Relaxed surfaces of Li19C48Ga8 (P-3m1)

Miller indices refer to the conventional cell with roughly a = 4.3 Å, c = 47.0 Å. A slab's termination, or an adsorbate's site, needn't be the most stable one. Unless it was free, the lattice is the bulk crystal's, which may come from another functional.

A (0001) slab (48 C, 8 Ga and 19 Li atoms), relaxed in r2SCAN+rVV10 with the first 57 atoms held:
75
Lattice="4.304 0 0 -2.152 3.7273 0 0 0 58.988" pbc="T T F"
Li 0 0 11.739
Li 0 2.485 12.755
Ga 2.152 1.242 13.557
Ga 0 0 14.48
Li 0 2.485 15.413
Li 2.152 1.242 16.257
Ga 0 0 17.19
Ga 0 2.485 18.113
Li 2.152 1.242 18.916
Li 0 0 19.932
Li 0 2.485 20.837
Ga 2.152 1.242 21.825
Ga 0 0 22.711
Li 0 2.485 23.367
Li 2.152 1.242 24.641
C -0.716 1.242 26.665
C 0.716 1.242 26.665
C -1.434 2.486 26.665
C 1.434 2.486 26.665
C -0.718 3.727 26.665
C 0.718 3.727 26.665
Li 2.152 1.242 28.479
C -0.717 1.243 30.29
C 0.717 1.243 30.29
C -1.434 2.485 30.29
C 1.434 2.485 30.29
C -0.717 3.727 30.29
C 0.717 3.727 30.29
Li 0 0 32.097
C 1.436 0 33.9
C 2.868 0 33.9
C -0.718 1.244 33.9
C 0.718 1.244 33.9
C -1.434 2.484 33.9
C 1.434 2.484 33.9
Li 0 0 35.703
C 1.436 0 37.507
C 2.868 0 37.507
C -0.718 1.244 37.507
C 0.718 1.244 37.507
C -1.434 2.484 37.507
C 1.434 2.484 37.507
Li 0 0 39.311
C 1.436 0 41.116
C 2.868 0 41.116
C -0.718 1.244 41.116
C 0.718 1.244 41.116
C -1.434 2.484 41.116
C 1.434 2.484 41.116
Li 0 0 42.92
C 1.436 0 44.723
C 2.868 0 44.723
C -0.718 1.244 44.723
C 0.718 1.244 44.723
C -1.434 2.484 44.723
C 1.434 2.484 44.723
Li 0 0 46.526
Li 0 2.485 7.236
Li 2.152 1.242 8.352
Ga 0 0 8.923
Ga 0 2.485 9.937
Li 2.152 1.242 10.851
C 1.435 0.001 48.341
C 2.869 0.001 48.341
C 0.718 1.242 48.341
C 3.586 1.242 48.341
C 1.435 2.484 48.341
C 2.869 2.484 48.341
Li 0 2.485 50.171
C 1.435 0 52.01
C 2.869 0 52.01
C -0.717 1.243 52.01
C 0.717 1.243 52.01
C -1.435 2.485 52.01
C 1.435 2.485 52.01

A (10-11) slab (144 C, 24 Ga and 57 Li atoms), relaxed in r2SCAN+rVV10 with the first 81 atoms held:
225
Lattice="4.304 0 0 2.152 47.0999 0 0 0 25.0162" pbc="T T F"
Ga 2.152 21.757 10.543
C 2.869 37.615 10.555
C 5.739 37.615 10.555
C 1.435 8.6 10.746
C 2.869 8.6 10.746
Ga 2.152 24.458 10.758
C 2.87 41.214 10.84
C 5.738 41.214 10.84
Li 4.304 10.405 10.888
C 1.436 12.214 11.032
C 2.868 12.214 11.032
Li 2.152 27.191 10.974
C 2.87 44.81 11.126
C 5.738 44.81 11.126
Li 4.304 14.231 11.192
Ga 2.152 29.961 11.194
C 0.718 1.307 11.411
C 3.586 1.307 11.411
Ga 4.304 17.038 11.415
C 3.586 33.903 11.508
C 5.022 33.903 11.508
Li 4.304 19.938 11.645
C 0.718 4.903 11.697
C 3.586 4.903 11.697
C 3.587 37.517 11.795
C 5.021 37.517 11.795
Li 4.304 22.588 11.855
Li 2.152 39.318 11.937
C 0.718 8.502 11.984
C 3.586 8.502 11.984
Ga 4.304 25.28 12.069
C 3.588 41.115 12.08
C 5.02 41.115 12.08
Li 2.152 42.913 12.223
C 0.718 12.115 12.271
C 3.586 12.115 12.271
Li 4.304 27.995 12.285
C 3.588 44.711 12.365
C 5.02 44.711 12.365
Li 2.152 15.402 12.531
Li 4.304 30.518 12.485
Li 2.152 46.51 12.508
C 1.436 1.209 12.651
C 2.868 1.209 12.651
Li 2.152 17.925 12.732
C 2.87 33.805 12.745
C 5.738 33.805 12.745
Li 4.304 3.007 12.794
C 1.436 4.805 12.936
C 2.868 4.805 12.936
Ga 2.152 20.64 12.947
C 2.87 37.418 13.033
C 5.738 37.418 13.033
Li 4.304 6.602 13.079
C 1.435 8.403 13.221
C 2.869 8.403 13.221
Li 2.152 23.332 13.161
C 2.87 41.017 13.32
C 5.738 41.017 13.32
Li 2.152 25.982 13.371
C 1.434 12.017 13.508
C 2.87 12.017 13.508
Ga 2.152 28.882 13.601
C 2.87 44.613 13.605
C 5.738 44.613 13.605
Ga 4.304 15.959 13.822
Li 2.152 31.689 13.824
C 0.718 1.11 13.891
C 3.586 1.11 13.891
Li 4.304 18.729 14.042
C 3.588 33.706 13.985
C 5.02 33.706 13.985
Li 2.152 35.515 14.128
C 0.718 4.706 14.176
C 3.586 4.706 14.176
Ga 4.304 21.462 14.259
C 3.587 37.32 14.271
C 5.021 37.32 14.271
C 0.717 8.305 14.461
C 3.587 8.305 14.461
Ga 4.304 24.163 14.473
Li 2.152 32.021 6.142
Li 2.151 13.661 6.207
Li 4.304 43.46 6.278
Li 4.304 47.09 6.63
Li 2.151 10.847 6.662
Li 2.151 7.3 6.801
Li 2.152 3.671 6.95
C 0.667 9.067 7.099
C 3.637 9.067 7.099
Ga 4.304 31.227 7.212
Li 4.304 39.317 7.212
C 3.647 41.607 7.212
C 4.961 41.607 7.212
C 0.7 12.627 7.327
C 3.604 12.627 7.327
Ga 4.304 24.834 7.322
Li 4.304 36.745 7.289
Li 4.304 27.917 7.45
C 3.642 45.188 7.487
C 4.966 45.188 7.487
Ga 2.152 16.391 7.578
Li 2.152 19.716 7.679
C 1.49 1.754 7.781
C 2.814 1.754 7.781
Li 4.305 14.711 7.831
Li 2.152 22.881 7.84
C 1.492 5.459 8.07
C 2.812 5.459 8.07
Ga 2.152 25.754 8.143
C 2.845 37.912 8.092
C 5.763 37.912 8.092
C 2.87 32.411 8.19
C 5.738 32.411 8.19
C 1.436 8.911 8.296
C 2.869 8.911 8.296
C 2.86 41.439 8.392
C 5.748 41.439 8.392
C 1.424 12.423 8.549
C 2.88 12.423 8.549
Li 2.152 30.228 8.548
C 2.861 45.048 8.677
C 5.747 45.048 8.677
Li 4.304 17.78 8.8
C 0.709 1.59 8.969
C 3.595 1.59 8.969
Ga 4.304 20.884 9.127
C 3.58 33.253 9.132
C 5.028 33.253 9.132
C 0.708 5.28 9.259
C 3.596 5.28 9.259
C 3.574 37.771 9.325
C 5.034 37.771 9.325
C 0.714 8.73 9.519
C 3.59 8.73 9.519
Li 4.304 23.48 9.535
C 3.59 41.32 9.606
C 5.018 41.32 9.606
Li 4.304 26.271 9.661
C 0.721 12.312 9.788
C 3.583 12.312 9.788
Ga 4.304 29.005 9.946
C 3.588 44.923 9.89
C 5.02 44.923 9.89
Ga 2.152 16.363 10.041
Li 4.304 31.483 9.976
C 1.436 1.44 10.178
C 2.868 1.44 10.178
Li 2.152 19.048 10.294
C 2.869 33.72 10.289
C 5.739 33.72 10.289
C 1.436 5.077 10.465
C 2.868 5.077 10.465
C 3.588 40.843 14.552
C 5.02 40.843 14.552
C 0.717 12.2 14.727
C 3.587 12.2 14.727
Li 4.304 26.872 14.722
C 3.588 44.48 14.838
C 5.02 44.48 14.838
Li 2.152 14.437 15.04
Ga 4.304 29.557 14.976
C 1.436 0.997 15.126
C 2.868 0.997 15.126
Ga 2.152 16.915 15.07
C 2.873 33.608 15.228
C 5.735 33.608 15.228
C 1.438 4.6 15.41
C 2.866 4.6 15.41
Li 2.152 19.649 15.356
Li 2.152 22.44 15.481
C 2.866 37.19 15.497
C 5.742 37.19 15.497
C 1.422 8.149 15.691
C 2.882 8.149 15.691
C 2.86 40.64 15.757
C 5.748 40.64 15.757
C 1.428 12.667 15.884
C 2.876 12.667 15.884
Ga 2.152 25.036 15.889
C 2.861 44.33 16.048
C 5.747 44.33 16.048
Li 2.152 28.14 16.216
C 0.709 0.872 16.339
C 3.595 0.872 16.339
Li 4.304 15.692 16.468
C 3.576 33.497 16.467
C 5.032 33.497 16.467
C 0.708 4.481 16.624
C 3.596 4.481 16.624
C 3.587 37.009 16.72
C 5.02 37.009 16.72
C 0.718 13.509 16.826
C 3.586 13.509 16.826
C 0.693 8.008 16.924
C 3.611 8.008 16.924
Ga 4.304 20.166 16.874
C 3.644 40.461 16.946
C 4.964 40.461 16.946
Li 4.304 23.039 17.176
Li 2.151 31.209 17.185
C 3.642 44.166 17.235
C 4.966 44.166 17.235
Li 4.304 26.204 17.337
Ga 4.304 29.529 17.439
C 1.49 0.732 17.529
C 2.814 0.732 17.529
Li 2.152 18.003 17.566
Li 2.152 9.175 17.727
Ga 2.152 21.086 17.694
C 2.852 33.293 17.689
C 5.756 33.293 17.689
C 1.495 4.313 17.805
C 2.809 4.313 17.805
Li 2.152 6.603 17.804
Ga 2.152 14.693 17.804
C 2.819 36.853 17.917
C 5.789 36.853 17.917
Li 4.304 42.249 18.066
Li 4.304 38.62 18.215
Li 4.305 35.073 18.354
Li 4.304 45.93 18.386
Li 2.152 2.46 18.738
Li 4.305 32.259 18.81
Li 4.304 13.899 18.874

A (01-12) slab (144 C, 24 Ga and 57 Li atoms), relaxed in r2SCAN+rVV10 with the first 81 atoms held:
225
Lattice="4.304 0 0 0 47.5403 0 0 0 24.8428" pbc="T T F"
C 0.718 13.075 10.438
C 3.586 13.075 10.438
Li 0 20.923 10.45
Li 2.152 27.202 10.711
C 1.434 35.05 10.724
C 2.87 35.05 10.724
C 0.718 42.391 10.817
C 3.586 42.391 10.817
C 1.434 2.171 10.91
C 2.87 2.171 10.91
Ga 0 18.049 10.906
C 0.717 9.494 11.006
C 3.587 9.494 11.006
Li 2.152 24.577 11.128
Li 2.152 7.71 11.29
Li 0 15.269 11.348
Ga 0 31.145 11.343
C 0.718 38.825 11.382
C 3.586 38.825 11.382
C 1.434 46.148 11.476
C 2.87 46.148 11.476
C 0.716 5.929 11.573
C 3.588 5.929 11.573
Ga 2.152 21.91 11.552
C 1.436 13.269 11.665
C 2.868 13.269 11.665
Li 0 28.401 11.779
Li 2.152 4.148 11.856
Li 0 11.478 11.95
C 0.718 35.245 11.949
C 3.586 35.245 11.949
Li 2.152 19.22 11.979
C 1.434 42.585 12.042
C 2.87 42.585 12.042
C 0.716 2.366 12.138
C 3.588 2.366 12.138
C 1.435 9.689 12.234
C 2.869 9.689 12.234
Ga 0 25.693 12.209
Li 2.152 0.584 12.421
Li 2.152 16.721 12.375
Li 2.152 31.988 12.467
Ga 0 23.016 12.634
C 1.435 39.02 12.608
C 2.869 39.02 12.608
C 0.716 46.343 12.704
C 3.588 46.343 12.704
C 1.434 6.124 12.801
C 2.87 6.124 12.801
C 0.718 13.464 12.893
C 3.586 13.464 12.893
Li 2.152 29.489 12.864
Li 0 37.232 12.893
Li 2.152 44.561 12.987
Li 0 20.309 13.064
C 1.436 35.44 13.178
C 2.868 35.44 13.178
Ga 2.152 26.799 13.291
C 0.716 42.78 13.27
C 3.588 42.78 13.27
C 1.434 2.561 13.367
C 2.87 2.561 13.367
C 0.718 9.884 13.461
C 3.586 9.884 13.461
Ga 0 17.564 13.499
Li 0 33.441 13.495
Li 2.152 40.999 13.553
Li 2.152 24.132 13.715
C 0.717 39.215 13.837
C 3.587 39.215 13.837
Ga 0 30.66 13.936
C 1.434 46.538 13.932
C 2.87 46.538 13.932
C 0.718 6.318 14.026
C 3.586 6.318 14.026
C 1.434 13.659 14.119
C 2.87 13.659 14.119
Li 2.152 21.507 14.132
Li 0 27.787 14.392
C 0.718 35.635 14.405
C 3.586 35.635 14.405
Li 0 32.047 5.947
Li 0 47.205 6.557
Li 2.152 13.432 6.713
Li 0 40.129 6.686
Li 0 43.577 6.762
Li 0 3.93 6.979
Li 0 6.878 6.973
Li 0 26.465 6.996
Ga 2.152 31.408 7.211
C 1.486 41.896 7.189
C 2.818 41.896 7.189
C 0.656 1.634 7.3
C 3.648 1.634 7.3
Li 2.152 10.972 7.448
Li 0 23.719 7.378
C 1.49 8.606 7.451
C 2.814 8.606 7.451
Ga 2.152 16.151 7.554
C 1.486 38.639 7.722
C 2.818 38.639 7.722
C 1.472 5.324 7.909
C 2.832 5.324 7.909
C 0.718 32.794 7.867
C 3.586 32.794 7.867
C 0.659 45.541 7.86
C 3.645 45.541 7.86
C 0.707 12.562 7.996
C 3.597 12.562 7.996
Ga 0 21.104 7.972
Li 0 17.961 8.123
Li 0 14.679 8.219
Li 2.152 28.348 8.259
Ga 2.152 25.352 8.365
C 0.718 42.036 8.388
C 3.586 42.036 8.388
C 1.444 1.825 8.477
C 2.86 1.825 8.477
C 0.713 9.015 8.576
C 3.591 9.015 8.576
C 1.431 33.846 8.563
C 2.873 33.846 8.563
Ga 2.152 22.381 8.696
Li 0 30.777 8.724
Li 2.152 36.673 8.778
C 0.719 38.555 8.924
C 3.585 38.555 8.924
Li 2.152 19.62 9.01
C 1.444 45.716 9.049
C 2.86 45.716 9.049
C 0.721 5.513 9.111
C 3.583 5.513 9.111
C 1.419 12.809 9.218
C 2.885 12.809 9.218
Ga 0 26.159 9.576
C 0.715 34.6 9.568
C 3.589 34.6 9.568
C 1.437 42.205 9.609
C 2.867 42.205 9.609
C 0.715 1.994 9.684
C 3.589 1.994 9.684
C 1.436 9.294 9.78
C 2.868 9.294 9.78
Ga 2.152 17.033 9.81
Li 2.152 32.33 9.82
Li 0 23.487 9.97
C 1.435 38.656 10.159
C 2.869 38.656 10.159
C 1.433 5.726 10.335
C 2.871 5.726 10.335
C 0.716 45.931 10.252
C 3.588 45.931 10.252
Ga 2.152 29.903 10.364
Ga 2.152 18.806 14.479
C 1.433 42.983 14.508
C 2.871 42.983 14.508
C 0.716 2.778 14.591
C 3.588 2.778 14.591
C 1.435 10.053 14.684
C 2.869 10.053 14.684
Li 0 25.222 14.873
Li 2.152 16.379 15.023
Ga 2.152 31.676 15.033
C 1.436 39.415 15.063
C 2.868 39.415 15.063
C 1.437 6.505 15.234
C 2.867 6.505 15.234
C 0.715 46.715 15.159
C 3.589 46.715 15.159
C 0.715 14.109 15.275
C 3.589 14.109 15.275
Ga 0 22.55 15.267
C 1.419 35.901 15.625
C 2.885 35.901 15.625
C 0.721 43.196 15.732
C 3.583 43.196 15.732
C 1.444 2.993 15.794
C 2.86 2.993 15.794
Li 2.152 29.089 15.832
C 0.719 10.154 15.918
C 3.585 10.154 15.918
Li 2.152 12.036 16.064
Li 0 17.932 16.119
Ga 2.152 26.329 16.146
C 1.431 14.863 16.28
C 2.873 14.863 16.28
C 0.713 39.694 16.267
C 3.591 39.694 16.267
C 1.444 46.884 16.365
C 2.86 46.884 16.365
C 0.718 6.673 16.454
C 3.586 6.673 16.454
Ga 2.152 23.357 16.477
Li 2.152 20.361 16.583
Li 0 34.031 16.624
Li 0 30.748 16.719
C 0.707 36.147 16.846
C 3.597 36.147 16.846
Ga 0 27.606 16.871
C 1.472 43.385 16.934
C 2.832 43.385 16.934
C 0.659 3.168 16.982
C 3.645 3.168 16.982
C 0.718 15.916 16.976
C 3.586 15.916 16.976
C 1.486 10.07 17.121
C 2.818 10.07 17.121
Ga 2.152 32.559 17.289
Li 2.152 37.737 17.394
C 1.49 40.103 17.392
C 2.814 40.103 17.392
Li 0 24.99 17.465
C 0.656 47.076 17.543
C 3.648 47.076 17.543
Ga 2.152 17.301 17.631
C 1.486 6.814 17.654
C 2.818 6.814 17.654
Li 0 22.245 17.846
Li 0 41.832 17.87
Li 0 44.78 17.864
Li 0 5.132 18.08
Li 2.152 35.277 18.13
Li 0 8.58 18.157
Li 0 1.505 18.285
Li 0 16.663 18.896

A (10-13) slab (144 C, 24 Ga and 57 Li atoms), relaxed in r2SCAN+rVV10 with the first 81 atoms held:
225
Lattice="4.304 0 0 2.152 48.2654 0 0 0 24.8465" pbc="T T F"
Li 2.152 19.553 10.5
C 3.588 41.274 10.565
C 5.02 41.274 10.565
C 1.434 4.113 10.656
C 2.87 4.113 10.656
Li 4.304 14.935 10.678
Li 2.152 31.691 10.837
C 2.87 37.474 10.937
C 5.738 37.474 10.937
C 0.718 0.316 11.027
C 3.586 0.316 11.027
Li 4.304 26.822 10.955
Li 2.152 43.028 10.982
C 0.718 11.439 11.122
C 3.586 11.439 11.122
Li 2.152 22.139 11.116
Li 4.304 17.396 11.264
C 3.588 33.66 11.306
C 5.02 33.66 11.306
C 3.588 44.783 11.4
C 5.02 44.783 11.4
C 1.435 7.625 11.492
C 2.869 7.625 11.492
Ga 4.304 29.526 11.598
Ga 2.152 24.766 11.742
Li 2.152 35.425 11.726
C 2.87 40.986 11.775
C 5.738 40.986 11.775
Li 2.152 46.538 11.818
C 0.718 3.825 11.862
C 3.586 3.825 11.862
Li 4.304 9.386 11.911
Ga 4.304 20.046 11.895
Ga 2.152 15.286 12.039
C 3.587 37.187 12.145
C 5.021 37.187 12.145
C 1.436 0.028 12.236
C 2.868 0.028 12.236
C 1.436 11.151 12.331
C 2.868 11.151 12.331
Li 2.152 27.415 12.373
Li 4.304 22.672 12.521
C 2.87 33.372 12.515
C 5.738 33.372 12.515
C 2.87 44.495 12.61
C 5.738 44.495 12.61
Li 4.304 1.783 12.654
C 0.718 7.337 12.7
C 3.586 7.337 12.7
Li 2.152 17.989 12.682
Li 4.304 13.12 12.8
Li 2.152 29.877 12.959
C 3.586 40.699 12.981
C 5.022 40.699 12.981
C 1.436 3.537 13.072
C 2.868 3.537 13.072
Li 4.304 25.258 13.136
Ga 2.152 20.655 13.317
C 2.869 36.898 13.355
C 5.739 36.898 13.355
C 2.87 48.005 13.446
C 5.738 48.005 13.446
Li 4.304 5.291 13.49
C 0.718 10.863 13.541
C 3.586 10.863 13.541
Ga 4.304 15.859 13.452
C 3.586 33.085 13.722
C 5.022 33.085 13.722
Ga 4.304 28.088 13.81
Li 4.304 38.656 13.773
C 3.586 44.208 13.817
C 5.022 44.208 13.817
C 1.435 7.049 13.908
C 2.869 7.049 13.908
Ga 2.152 23.292 13.945
Li 4.304 18.689 14.126
C 2.868 40.411 14.191
C 5.74 40.411 14.191
C 0.718 3.249 14.282
C 3.586 3.249 14.282
Li 2.152 14.071 14.304
Li 2.152 12.579 5.722
Li 4.304 27.56 6.181
Li 4.304 34.365 6.392
Li 2.152 3.217 6.517
Li 2.152 25.234 6.532
Li 2.152 6.776 6.901
Li 4.304 47.101 6.942
C 0.664 4.904 7.081
C 3.64 4.904 7.081
Li 2.152 40.568 7.076
Li 4.304 22.557 7.158
Li 2.152 9.854 7.284
Li 4.304 43.956 7.256
Li 2.152 17.898 7.402
C 1.498 1.166 7.468
C 2.806 1.166 7.468
C 1.462 12.199 7.507
C 2.841 12.199 7.507
C 3.64 38.828 7.537
C 4.967 38.828 7.537
Li 4.304 36.522 7.589
Ga 2.152 27.629 7.754
C 2.853 34.821 7.753
C 5.755 34.821 7.753
C 2.83 45.668 7.799
C 5.778 45.668 7.799
C 0.677 8.345 7.868
C 3.627 8.345 7.868
Li 2.152 14.343 8.038
Ga 4.304 25.731 8.058
Ga 2.152 21.033 8.22
C 3.638 41.94 8.203
C 4.969 41.94 8.203
C 1.435 4.665 8.264
C 2.869 4.665 8.264
Ga 4.304 16.587 8.442
C 0.707 0.893 8.632
C 3.597 0.893 8.632
Li 4.304 19.285 8.555
C 2.869 38.281 8.606
C 5.739 38.281 8.606
C 0.719 11.944 8.707
C 3.585 11.944 8.707
Li 2.152 23.561 8.814
Li 4.304 28.947 8.77
C 3.572 34.376 8.917
C 5.036 34.376 8.917
C 3.585 45.401 8.99
C 5.023 45.401 8.99
C 1.43 8.116 9.064
C 2.874 8.116 9.064
C 2.869 41.623 9.373
C 5.739 41.623 9.373
C 0.714 4.393 9.466
C 3.59 4.393 9.466
Li 2.152 26.025 9.65
Ga 4.304 21.587 9.7
C 1.437 0.609 9.82
C 2.867 0.609 9.82
Ga 2.152 16.494 9.812
C 3.588 37.845 9.758
C 5.02 37.845 9.758
C 1.435 11.694 9.907
C 2.869 11.694 9.907
C 2.874 33.978 10.095
C 5.734 33.978 10.095
Ga 2.152 28.85 10.236
C 2.869 45.094 10.189
C 5.739 45.094 10.189
C 0.717 7.87 10.278
C 3.587 7.87 10.278
Ga 4.304 24.22 10.293
C 3.588 36.49 14.529
C 5.02 36.49 14.529
Li 4.304 21.354 14.647
C 1.438 10.513 14.735
C 2.866 10.513 14.735
C 3.588 47.793 14.668
C 5.02 47.793 14.668
Li 2.152 25.699 14.831
C 2.866 32.675 14.877
C 5.742 32.675 14.877
Li 2.152 16.564 14.993
C 2.871 44.091 15.048
C 5.737 44.091 15.048
C 0.715 6.77 15.109
C 3.589 6.77 15.109
Li 4.304 42.219 15.104
Ga 2.152 28.248 15.171
C 3.582 40.01 15.383
C 5.026 40.01 15.383
C 1.43 3.023 15.506
C 2.874 3.023 15.506
Ga 4.304 23.897 15.503
Ga 2.152 19.117 15.725
C 2.864 36.042 15.674
C 5.744 36.042 15.674
Ga 4.304 14.529 15.802
C 0.708 10.141 15.906
C 3.596 10.141 15.906
Li 4.304 30.037 15.85
C 2.859 47.65 15.88
C 5.749 47.65 15.88
Li 2.152 21.774 16.007
C 3.579 32.167 16.008
C 5.029 32.167 16.008
C 1.436 6.465 16.308
C 2.868 6.465 16.308
C 3.587 44.136 16.289
C 5.021 44.136 16.289
Li 4.304 27.005 16.417
C 2.867 39.453 16.494
C 5.741 39.453 16.494
C 0.681 2.868 16.712
C 3.623 2.868 16.712
Ga 4.304 19.907 16.816
C 3.637 35.618 16.798
C 4.971 35.618 16.798
Li 2.152 11.95 16.9
Li 4.304 17.11 16.929
C 1.494 9.735 17.033
C 2.81 9.735 17.033
Ga 2.152 14.743 16.975
C 1.451 31.502 17.062
C 2.853 31.502 17.062
C 3.649 47.57 17.07
C 4.959 47.57 17.07
Li 2.152 24.088 17.42
C 3.644 38.751 17.446
C 4.964 38.751 17.446
C 0.666 6.189 17.48
C 3.638 6.189 17.48
Ga 4.304 22.304 17.534
C 2.812 44.374 17.464
C 5.796 44.374 17.464
Li 2.152 1.482 17.631
Ga 2.152 29.416 17.581
Li 4.304 33.718 17.563
Li 2.152 4.402 17.723
Li 2.152 37.004 17.909
Li 2.152 7.828 18.12
Li 4.304 45.786 18.336
Li 2.152 20.694 18.398
Li 4.304 30.667 18.455

A (10-10) slab (144 C, 24 Ga and 57 Li atoms), relaxed in r2SCAN+rVV10 with the first 75 atoms held:
225
Lattice="4.304 0 0 0 46.9522 0 0 0 26.4862" pbc="T T F"
C 0.718 1.804 12
C 3.586 1.804 12
C 0.718 5.411 11.999
C 3.586 5.411 11.999
C 0.718 9.022 12.001
C 3.586 9.022 12.001
C 0.718 12.647 12.002
C 3.586 12.647 12.002
Li 2.152 15.944 12.001
Li 2.152 18.474 12.001
Ga 2.152 21.198 12.001
Li 2.152 23.898 12.001
Li 2.152 26.557 12.001
Ga 2.152 29.466 12.001
Li 2.152 32.281 12.001
C 0.716 34.306 12.001
C 3.588 34.306 12.001
Li 2.152 36.12 12.001
C 0.717 37.931 12
C 3.587 37.931 12
C 0.718 41.541 12
C 3.586 41.541 12
C 0.718 45.148 12
C 3.586 45.148 12
Li 0 0 13.243
C 1.436 1.804 13.243
C 2.868 1.804 13.243
Li 0 3.609 13.243
C 1.436 5.411 13.243
C 2.868 5.411 13.243
Li 0 7.215 13.243
C 1.435 9.022 13.242
C 2.869 9.022 13.242
C 1.434 12.647 13.242
C 2.87 12.647 13.242
Ga 0 16.601 13.243
Li 0 19.38 13.243
Ga 0 22.121 13.243
Ga 0 24.831 13.243
Li 0 27.573 13.243
Ga 0 30.351 13.243
C 1.434 34.306 13.244
C 2.87 34.306 13.244
C 1.435 37.931 13.244
C 2.869 37.931 13.244
Li 0 39.737 13.243
C 1.436 41.541 13.243
C 2.868 41.541 13.243
Li 0 43.344 13.243
C 1.436 45.148 13.243
C 2.868 45.148 13.243
C 0.718 1.804 14.487
C 3.586 1.804 14.487
C 0.718 5.411 14.487
C 3.586 5.411 14.487
C 0.717 9.022 14.486
C 3.587 9.022 14.486
Li 2.152 10.832 14.486
C 0.716 12.647 14.485
C 3.588 12.647 14.485
Li 2.152 14.671 14.486
Ga 2.152 17.486 14.486
Li 2.152 20.396 14.486
Li 2.152 23.054 14.486
Ga 2.152 25.754 14.486
Li 2.152 28.478 14.486
Li 2.152 31.008 14.486
C 0.718 34.306 14.485
C 3.586 34.306 14.485
C 0.718 37.931 14.486
C 3.586 37.931 14.486
C 0.718 41.541 14.487
C 3.586 41.541 14.487
C 0.718 45.148 14.487
C 3.586 45.148 14.487
C 0.651 34.492 7.117
C 3.653 34.492 7.117
Li 0 36.751 7.063
Li 2.152 43.379 7.345
Li 2.152 0.131 7.359
Li 2.152 3.858 7.377
Li 2.152 7.625 7.404
Li 2.152 39.652 7.358
Li 0 32.347 7.803
Li 0 18.092 8.134
Li 0 26.659 8.104
Li 0 11.192 8.174
Li 0 23.777 8.174
C 1.49 2.005 8.347
C 2.814 2.005 8.347
Li 0 14.617 8.342
C 1.447 34.351 8.295
C 2.857 34.351 8.295
C 1.475 37.8 8.305
C 2.829 37.8 8.305
C 1.491 41.533 8.341
C 2.813 41.533 8.341
C 1.49 45.234 8.342
C 2.814 45.234 8.342
C 1.49 5.75 8.356
C 2.814 5.75 8.356
C 1.487 9.55 8.378
C 2.817 9.55 8.378
Ga 0 29.478 8.406
Ga 0 21.082 8.459
Li 2.152 19.581 9.138
Ga 2.152 22.259 9.26
Ga 2.152 16.836 9.385
Ga 2.152 24.971 9.402
Ga 2.152 30.323 9.36
C 0.709 1.914 9.543
C 3.595 1.914 9.543
C 0.71 5.601 9.547
C 3.594 5.601 9.547
Li 2.152 27.657 9.494
C 0.712 34.291 9.523
C 3.592 34.291 9.523
C 0.717 37.866 9.523
C 3.587 37.866 9.523
C 0.709 41.527 9.54
C 3.595 41.527 9.54
C 0.709 45.194 9.541
C 3.595 45.194 9.541
C 0.714 9.292 9.56
C 3.59 9.292 9.56
C 0.673 12.968 9.571
C 3.631 12.968 9.571
Ga 0 17.26 10.75
Li 0 22.989 10.713
Ga 0 25.729 10.7
Li 0 31.055 10.675
C 1.437 1.846 10.76
C 2.867 1.846 10.76
C 1.436 5.484 10.761
C 2.868 5.484 10.761
C 1.438 9.124 10.773
C 2.866 9.124 10.773
C 1.443 12.742 10.768
C 2.861 12.742 10.768
Li 0 20.117 10.818
Li 0 28.455 10.847
C 1.439 34.277 10.76
C 2.865 34.277 10.76
C 1.434 37.92 10.752
C 2.87 37.92 10.752
C 1.436 41.533 10.759
C 2.868 41.533 10.759
C 1.437 45.165 10.759
C 2.867 45.165 10.759
Li 0 14.591 10.936
Li 0 32.361 15.55
Li 0 18.498 15.64
C 1.437 1.787 15.727
C 2.867 1.787 15.727
C 1.436 5.419 15.727
C 2.868 5.419 15.727
C 1.434 9.032 15.734
C 2.87 9.032 15.734
C 1.439 12.675 15.726
C 2.865 12.675 15.726
Li 0 26.835 15.669
Ga 0 29.692 15.737
C 1.443 34.211 15.718
C 2.861 34.211 15.718
C 1.438 37.828 15.713
C 2.866 37.828 15.713
C 1.436 41.468 15.725
C 2.868 41.468 15.725
C 1.437 45.106 15.726
C 2.867 45.106 15.726
Li 0 15.897 15.811
Ga 0 21.223 15.786
Li 0 23.963 15.774
C 0.709 1.758 16.946
C 3.595 1.758 16.946
C 0.709 5.425 16.947
C 3.595 5.425 16.947
C 0.673 33.984 16.915
C 3.631 33.984 16.915
C 0.714 37.66 16.926
C 3.59 37.66 16.926
C 0.71 41.351 16.939
C 3.594 41.351 16.939
C 0.709 45.039 16.944
C 3.595 45.039 16.944
C 0.717 9.086 16.963
C 3.587 9.086 16.963
C 0.712 12.661 16.964
C 3.592 12.661 16.964
Li 2.152 19.295 16.992
Ga 2.152 16.629 17.126
Ga 2.152 21.981 17.084
Ga 2.152 30.117 17.102
Ga 2.152 24.693 17.227
Li 2.152 27.371 17.348
Ga 0 25.87 18.027
C 1.49 1.719 18.144
C 2.814 1.719 18.144
C 1.491 5.42 18.145
C 2.813 5.42 18.145
Ga 0 17.474 18.08
Li 0 32.335 18.144
C 1.487 37.402 18.108
C 2.817 37.402 18.108
C 1.49 41.202 18.13
C 2.814 41.202 18.13
C 1.49 44.947 18.139
C 2.814 44.947 18.139
C 1.475 9.152 18.181
C 2.829 9.152 18.181
C 1.447 12.601 18.191
C 2.857 12.601 18.191
Li 0 23.175 18.312
Li 0 35.76 18.312
Li 0 20.293 18.382
Li 0 28.86 18.352
Li 0 14.605 18.683
Li 2.152 3.573 19.141
Li 2.152 7.301 19.128
Li 2.152 39.327 19.082
Li 2.152 43.095 19.109
Li 2.152 46.821 19.127
Li 0 10.201 19.423
C 0.651 12.46 19.369
C 3.653 12.46 19.369
